Relaxed structures: Ca0.5Pb0.5HfO3/PbSnO3 on Ba0.5Pb0.5HfO3(001)

Each layer is strained to the substrate's lattice, and an alloy is one ordered cell. In a superlattice, the layers' middles were held while the interfaces relaxed.

Bulk Ca0.5Pb0.5HfO3, strained in its (001) plane, started from a⁻a⁻c⁺ tilts (Ca0.5Pb0.5HfO3), relaxed in r2SCAN:
{"group": "P2_1/m", "cell": {"a": 5.861, "b": 7.986, "c": 5.861, "beta": 90.0}, "sites": [["Ca", "2e", 0.4903, 0.25, 0.038], ["Hf", "2a", 0, 0, 0], ["Hf", "2d", 0.5, 0, 0.5], ["O", "2e", 0.0985, 0.75, 0.0008], ["O", "2e", 0.4233, 0.75, 0.54], ["O", "4f", 0.2263, 0.0444, 0.2736], ["O", "4f", 0.2852, 0.0515, 0.7846], ["Pb", "2e", 0.0194, 0.25, 0.5166]]}

Bulk Ca0.5Pb0.5HfO3, strained in its (001) plane, started from a⁻a⁻c⁻ tilts (Ca0.5Pb0.5HfO3), relaxed in r2SCAN:
{"group": "Pmma", "cell": {"a": 7.988, "b": 5.861, "c": 5.861}, "sites": [["Ca", "2e", 0.25, 0, 0.4842], ["Hf", "2a", 0, 0, 0], ["Hf", "2d", 0, 0.5, 0.5], ["O", "2e", 0.25, 0, 0.897], ["O", "2f", 0.25, 0.5, 0.5812], ["O", "8l", 0.0522, 0.2436, 0.256], ["Pb", "2f", 0.25, 0.5, 0.0264]]}

A superlattice of the two layers (5 Ca, 11 Hf, 72 O, 19 Pb and 13 Sn atoms), relaxed in r2SCAN:
120
Lattice="5.861 0 0 0 5.861 0 0 0 47.9554" pbc="T T T"
Sn 2.913 2.901 0.036
Hf 5.853 5.822 0.048
O 4.236 1.343 0.402
O 4.449 4.338 0.36
O 0.548 0.077 2.018
Pb 5.761 2.756 1.979
O 2.493 3.137 2.007
Ca 2.959 5.614 2.009
O 4.179 1.256 3.587
O 4.519 4.263 3.67
Hf 2.936 2.923 4
Hf 5.844 5.84 4.016
O 1.313 1.608 4.362
O 1.668 4.602 4.386
O 5.277 0.025 6
Ca 2.869 0.219 5.988
O 3.378 2.687 5.992
Pb 0.11 2.993 5.99
O 1.326 1.604 7.632
O 1.671 4.598 7.575
Hf 0 0 7.986
Hf 2.93 2.93 7.986
O 4.535 4.257 8.341
O 4.19 1.263 8.398
O 0.578 0.005 9.983
Pb 5.748 2.833 9.983
O 2.481 3.165 9.983
Ca 2.987 5.638 9.983
O 4.19 1.263 11.568
O 4.535 4.257 11.625
Hf 0 0 11.98
Hf 2.93 2.93 11.98
O 1.326 1.604 12.334
O 1.671 4.598 12.391
Ca 2.874 0.223 13.976
O 3.38 2.696 13.976
Pb 0.113 3.028 13.976
O 5.283 5.856 13.976
O 1.313 1.614 15.608
O 1.67 4.603 15.568
Hf 2.941 2.923 15.964
Hf 5.852 5.847 15.956
O 4.525 4.262 16.312
O 4.18 1.255 16.38
O 0.568 0.066 17.947
Pb 5.782 2.763 17.98
O 2.486 3.151 17.956
Ca 2.973 5.594 17.96
O 4.217 1.305 19.553
O 4.48 4.312 19.607
Hf 2.923 2.866 19.929
Hf 0.001 5.808 19.915
O 1.268 1.666 20.192
O 1.634 4.585 20.211
O 5.557 0.146 21.972
Pb 0.095 2.713 22.023
O 3.244 3.065 21.977
Pb 2.852 5.623 21.986
O 1.417 1.541 23.69
O 1.517 4.462 23.682
Sn 2.946 2.902 23.977
Sn 5.859 5.833 23.971
O 4.455 1.538 24.268
O 4.35 4.466 24.264
O 0.36 0.17 25.973
Pb 5.8 2.712 25.973
O 2.579 3.102 25.975
Pb 3.006 5.645 25.97
O 4.457 1.536 27.671
O 4.339 4.469 27.672
Sn 2.942 2.904 27.974
Sn 5.857 5.834 27.973
O 1.451 1.498 28.273
O 1.484 4.427 28.274
O 5.474 0.122 29.966
Pb 0.1 2.78 29.957
O 3.319 3.058 29.967
Pb 2.84 5.706 29.957
O 1.464 1.466 31.621
O 1.466 4.397 31.621
Sn 0 0 31.96
Sn 2.93 2.93 31.96
O 4.395 1.464 32.299
O 4.397 4.395 32.299
O 0.403 0.003 33.959
O 2.527 2.934 33.959
Pb 5.757 2.927 33.959
Pb 3.034 5.857 33.959
O 4.395 1.464 35.62
O 4.397 4.395 35.62
Sn 0 0 35.959
Sn 2.93 2.93 35.959
O 1.464 1.466 36.298
O 1.466 4.397 36.298
Pb 2.827 0.004 37.958
Pb 0.104 2.934 37.958
O 3.334 2.927 37.958
O 5.458 5.858 37.958
O 1.462 1.479 39.63
O 1.471 4.411 39.63
Sn 2.939 2.921 39.951
Sn 5.854 5.853 39.951
O 4.437 1.518 40.274
O 4.36 4.447 40.274
O 0.371 0.153 41.955
Pb 5.781 2.745 41.958
O 2.568 3.093 41.955
Pb 3.012 5.663 41.961
O 4.443 1.534 43.663
O 4.363 4.452 43.66
Sn 2.938 2.908 43.96
Sn 0.002 5.84 43.955
O 1.419 1.544 44.25
O 1.525 4.467 44.257
Pb 0.086 2.732 45.919
O 5.554 0.14 45.954
O 3.287 3.098 45.972
Pb 2.857 5.643 45.959
O 1.305 1.639 47.707
O 1.61 4.558 47.709
